Relaxed surfaces of CsNa3Au (R-3m)

Miller indices refer to the conventional cell with roughly a = 5.2 Å, c = 52.2 Å. A slab's termination, or an adsorbate's site, needn't be the most stable one. Unless it was free, the lattice is the bulk crystal's, which may come from another functional.

A (0001) slab (2 Au, 2 Cs and 6 Na atoms), relaxed in r2SCAN+rVV10:
10
Lattice="5.1587 0 0 -2.5794 4.4676 0 0 0 29.139" pbc="T T F"
Cs 0 0 8.254
Na 0 2.978 10.952
Au 0 0 12.096
Na 2.579 1.489 12.384
Na 0 2.978 14.05
Na 0 0 15.089
Na 2.579 1.489 16.755
Au 0 2.978 17.043
Na 0 0 18.187
Cs 0 2.978 20.885

A (10-17) slab (10 Au, 10 Cs and 30 Na atoms), relaxed in r2SCAN+rVV10 with the first 14 atoms held:
50
Lattice="5.1587 0 0 -2.5794 20.5085 0 0 0 36.9725" pbc="T T F"
Cs 2.579 4.737 15.885
Na 0 1.61 16.001
Na 2.579 14.357 17.124
Cs 0 11.23 17.24
Na 2.579 19.461 17.57
Na 0 16.346 17.679
Au 2.579 1.346 17.886
Au 2.579 16.892 19.086
Na 0 1.891 19.294
Na 0 19.285 19.403
Cs 0 7.008 19.732
Na 2.579 3.881 19.849
Na 0 16.628 20.971
Cs 2.579 13.501 21.088
Cs 0.001 18.783 7.887
Na 2.58 12.35 8.434
Na 2.581 15.574 9.74
Na 0.001 10.864 10.199
Au 0.002 16.946 10.697
Na 0.002 13.988 10.868
Au 2.581 12.252 11.377
Na 2.581 18.014 11.663
Cs 0.001 2.268 11.786
Na 0.002 19.683 12.363
Cs 2.579 8.743 12.657
Na 0 12.081 13.357
Na 0.001 16.518 13.522
Na 2.579 14.075 13.715
Au 2.581 19.747 14.091
Au -0.001 14.365 15.434
Na 2.58 17.124 15.486
Na 0.001 19.978 15.529
Na 2.579 18.768 21.444
Na 2.578 1.114 21.486
Au 0.001 3.873 21.539
Au -0.001 18.999 22.882
Na 2.579 4.163 23.257
Na -0.001 1.719 23.45
Na 0 6.157 23.616
Cs 2.58 9.495 24.316
Na 2.578 19.063 24.609
Cs -0.001 15.97 25.187
Na 2.577 0.223 25.309
Au 2.578 5.986 25.595
Na -0.002 4.25 26.105
Au -0.002 1.291 26.276
Na -0.001 7.373 26.773
Na 2.577 2.663 27.233
Na 2.578 5.887 28.539
Cs 2.578 19.963 29.085

A (2 1 -3 10) slab (14 Au, 14 Cs and 42 Na atoms), relaxed in r2SCAN+rVV10 with the first 30 atoms held:
70
Lattice="13.6487 0 0 1.9498 18.5368 0 0 0 29.3711" pbc="T T F"
Au 1.95 1.643 12.603
Na 14.624 18.198 12.644
Na 8.774 13.884 12.837
Na 11.699 15.419 12.939
Cs 10.724 5.907 13.017
Cs 5.849 11.091 13.137
Na 4.875 1.58 13.214
Na 7.799 3.114 13.316
Au 14.624 15.356 13.55
Na 3.9 17.337 13.509
Au 10.724 2.156 14.212
Na 7.799 0.174 14.253
Na 3.9 14.397 14.446
Na 6.824 15.932 14.548
Cs 5.849 6.42 14.625
Cs 14.624 11.604 14.746
Na 13.649 2.092 14.823
Na 2.925 3.627 14.925
Na 12.674 17.85 15.118
Au 9.749 15.868 15.159
Au 5.849 2.668 15.821
Na 2.925 0.687 15.862
Na 12.674 14.91 16.055
Cs 0.975 6.933 16.234
Na 1.95 16.444 16.157
Na 8.774 2.605 16.432
Cs 9.749 12.117 16.354
Na 11.699 4.14 16.534
Na 7.799 18.363 16.727
Au 4.875 16.381 16.768
Cs 12.849 2.834 7.343
Na 9.132 1.222 8.671
Na 9.05 17.178 8.896
Cs 7.141 4.503 9.385
Na 12.65 16.542 9.67
Au 11.849 0.667 9.789
Na 7.385 14.168 9.813
Cs 10.51 11.188 9.899
Na 1.047 0.218 10.1
Na 4.086 1.881 10.063
Au 10.391 14.7 10.392
Au 6.836 1.065 10.996
Na 6.054 17.312 10.978
Cs 2.116 5.266 11.199
Na 3.017 14.918 11.201
Na 13.469 13.625 11.266
Na 9.708 0.953 11.72
Na 12.699 2.69 11.752
Na 9.04 16.829 11.992
Au 5.81 14.676 12.218
Au 1.015 3.348 17.153
Na 11.433 1.195 17.379
Na 7.774 15.334 17.619
Na 10.765 17.071 17.651
Na 7.004 4.399 18.105
Na 3.807 3.106 18.17
Cs 4.708 12.758 18.172
Na 0.77 0.712 18.393
Au 13.637 16.959 18.375
Au 10.082 3.324 18.979
Na 2.738 16.143 19.308
Na 5.777 17.806 19.271
Cs 9.963 6.836 19.472
Na 13.088 3.856 19.558
Au 8.624 17.357 19.582
Na 7.823 1.482 19.701
Cs 13.332 13.521 19.986
Na 11.423 0.846 20.475
Na 11.342 16.803 20.7
Cs 7.624 15.19 22.028

A (21-37) slab (14 Au, 14 Cs and 42 Na atoms), relaxed in r2SCAN+rVV10 with the first 30 atoms held:
70
Lattice="13.6487 0 0 -6.8243 18.0957 0 0 0 28.4971" pbc="T T F"
Na -4.875 14.065 12.017
Cs 5.849 11.257 12.067
Na 7.799 0.284 12.208
Au 10.724 2.261 12.343
Na -1.95 15.585 12.255
Na 0 2.143 12.946
Au 0.975 15.467 12.857
Na 3.9 17.444 12.993
Cs 5.849 6.472 13.134
Na 2.925 3.663 13.184
Cs 0.975 11.624 13.715
Na 3.9 14.433 13.665
Na 2.925 0.651 13.856
Na 6.824 15.952 13.903
Au 5.849 2.628 13.992
Au -3.9 15.835 14.506
Na 8.774 2.511 14.594
Na -0.975 17.812 14.641
Na 11.699 4.031 14.832
Cs 0.975 6.839 14.782
Na -0.975 14.8 15.313
Cs -3.9 11.992 15.363
Na 11.699 1.019 15.504
Au 0.975 2.996 15.64
Na 1.95 16.32 15.551
Na 3.9 2.879 16.243
Au 4.875 16.203 16.154
Na 0.975 0.084 16.289
Cs 9.749 7.207 16.43
Na 6.824 4.398 16.48
Cs 7.952 4.105 7.324
Na 4.239 2.288 8.422
Na -4.581 17.75 8.403
Cs -3.131 11.665 8.897
Na 7.394 14.652 9.031
Na -1 17.041 9.107
Au 6.966 1.597 9.448
Cs 2.18 5.485 9.418
Na 9.802 1.074 9.714
Au -3.254 15.13 9.653
Na -0.84 2.795 9.904
Na -0.167 13.976 10.417
Na 3.022 15.253 10.481
Na 6.05 17.687 10.467
Au 1.944 1.851 10.692
Cs 10.848 6.141 11.333
Na 4.827 1.659 11.402
Na -4.624 17.081 11.443
Au 5.811 14.935 11.467
Na 7.845 3.386 11.612
Na 7.754 15.077 16.885
Au 9.787 3.529 17.03
Na 6.574 1.382 17.054
Na -2.877 16.805 17.095
Cs 4.75 12.323 17.164
Au 0.006 16.612 17.806
Na 9.548 0.777 18.03
Na -1.073 3.21 18.016
Na 2.117 4.487 18.08
Na 2.79 15.669 18.594
Au 5.204 3.334 18.844
Na 5.796 17.389 18.784
Au -5.016 16.867 19.049
Cs -0.23 12.979 19.079
Na 2.949 1.422 19.39
Na 8.204 3.811 19.466
Cs 5.081 6.799 19.6
Na 6.531 0.713 20.094
Na -2.29 16.176 20.075
Cs 7.647 14.358 21.173

A (11-29) slab (10 Au, 10 Cs and 30 Na atoms), relaxed in r2SCAN+rVV10 with the first 24 atoms held:
50
Lattice="8.9352 0 0 -1.4892 19.2823 0 0 0 30.9504" pbc="T T F"
Cs 1.489 5.158 12.915
Na 0 11.54 12.895
Na 5.957 12.533 13.33
Cs 4.468 18.915 13.31
Na 4.468 7.679 14.019
Na 2.978 14.048 13.994
Au 0 14.273 14.093
Au 1.489 8.765 14.495
Na 7.446 8.99 14.594
Na 5.957 15.359 14.568
Cs 5.957 4.123 15.278
Na 4.468 10.505 15.258
Na 1.489 11.498 15.693
Cs 0 17.88 15.673
Na 0 6.644 16.382
Na 7.446 13.013 16.356
Au 4.468 13.238 16.455
Au 5.957 7.73 16.858
Na 1.489 14.324 16.931
Na 2.978 7.955 16.956
Cs 1.489 3.088 17.64
Na 0 9.47 17.62
Cs 4.468 16.845 18.035
Na 5.957 10.463 18.055
Cs 0.924 9.771 7.13
Na 4.267 9.797 9.618
Na 7.436 11.343 10.015
Au 1.57 11.117 10.169
Cs 6.036 6.465 10.313
Na 4.228 13.064 10.311
Na 1.191 13.833 10.958
Na 0.274 8.735 11.542
Na 7.161 15.301 11.563
Au 4.27 15.516 11.991
Au 6.041 9.773 12.151
Na 1.449 16.517 12.448
Na 3.095 10.307 12.462
Na 4.508 5.486 18.503
Na 2.862 11.696 18.488
Au -0.084 12.23 18.799
Au 1.687 6.487 18.959
Na 7.731 6.702 19.387
Na 5.683 13.268 19.408
Na 4.766 8.17 19.993
Na 1.728 8.939 20.639
Cs -0.079 15.538 20.637
Au 4.386 10.886 20.781
Na 7.456 10.66 20.935
Na 1.69 12.206 21.332
Cs 5.033 12.232 23.82

A (2 1 -3 13) slab (14 Au, 14 Cs and 42 Na atoms), relaxed in r2SCAN+rVV10 with the first 34 atoms held:
70
Lattice="13.6487 0 0 -2.9247 19.1173 0 0 0 30.1035" pbc="T T F"
Cs 10.724 10.208 12.554
Au 5.849 14.492 12.606
Au 6.824 0.748 12.817
Cs 1.95 5.032 12.87
Na 0.975 17.894 13.024
Na 9.749 0.736 13.431
Na 12.674 2.274 13.403
Na 8.774 13.612 13.58
Na -1.95 15.15 13.552
Na 3.9 17.109 13.959
Cs 5.849 10.854 14.114
Au 0.975 15.138 14.166
Au 1.95 1.394 14.377
Cs 10.724 5.678 14.43
Na 9.749 18.541 14.584
Na 4.875 1.382 14.991
Na 7.799 2.92 14.963
Na 3.9 14.258 15.14
Na 6.824 15.796 15.112
Na -0.975 17.755 15.519
Cs 0.975 11.5 15.674
Au 9.749 15.784 15.726
Au 10.724 2.04 15.937
Cs 5.849 6.325 15.99
Na 7.799 0.07 16.144
Na 2.925 3.567 16.523
Na 0 2.029 16.551
Na -0.975 14.904 16.7
Na 1.95 16.442 16.672
Na 7.799 18.401 17.079
Cs 9.749 12.146 17.234
Au 4.875 16.431 17.286
Au 5.849 2.687 17.497
Cs 0.975 6.971 17.55
Cs 4.134 1.449 7.477
Na -2.543 19.066 8.896
Cs 11.997 3.233 9.338
Na 9.168 16.457 9.393
Au 0.152 18.66 10.097
Na 8.869 0.924 10.335
Na -0.971 15.994 10.263
Na 7.599 13.462 10.509
Na 2.99 18.23 10.454
Cs 6.954 4.34 11.151
Au 10.506 14.045 11.166
Au 8.741 19.105 11.238
Na 6.136 17.006 11.282
Na 2.996 14.568 11.84
Na 3.929 1.726 11.878
Na -0.169 13.209 11.976
Na -2.012 19.111 11.976
Na 9.019 16.414 12.477
Na 2.68 0.765 17.626
Na 11.868 3.97 18.127
Na 10.786 17.185 18.127
Na 7.77 15.452 18.226
Na 8.703 2.61 18.264
Na 5.562 0.172 18.822
Au 1.193 3.134 18.937
Au 0.033 17.191 18.866
Cs 4.745 12.839 18.953
Na 4.099 3.716 19.595
Na 5.784 18.066 19.649
Na 12.67 1.185 19.84
Na 2.83 16.254 19.768
Au 8.622 17.636 20.006
Na 2.53 0.722 20.711
Cs -0.298 13.945 20.766
Na -2.332 17.23 21.208
Cs 7.565 15.73 22.626

A (10-14) slab (6 Au, 6 Cs and 18 Na atoms), relaxed in r2SCAN+rVV10 with the first 10 atoms held:
30
Lattice="5.1587 0 0 0 18.6391 0 0 0 28.5763" pbc="T T F"
Na 2.579 1.058 12.423
Na 0 13.703 12.873
Cs 0 4.141 12.955
Na 2.579 16.773 13.409
Au 0 0.41 14.213
Au 2.579 13.946 14.363
Na 0 16.222 15.167
Cs 2.579 10.215 15.621
Na 2.579 0.653 15.703
Na 0 13.298 16.153
Na 0 13.507 7.656
Cs 2.579 1.753 8.289
Na 0 16.798 8.674
Na 2.579 11.538 8.798
Au 0 12.309 10.305
Na 2.579 14.618 10.337
Au 2.579 17.55 10.264
Cs 0 8.723 10.538
Na 0 17.824 11.576
Na 2.579 11.864 12.05
Na 0 2.491 16.527
Na 2.579 15.171 17
Cs 2.579 5.633 18.038
Na 0 18.377 18.24
Au 2.579 2.047 18.272
Au 0 15.445 18.312
Na 0 2.818 19.778
Na 2.579 16.197 19.902
Cs 0 12.603 20.287
Na 2.579 0.848 20.92
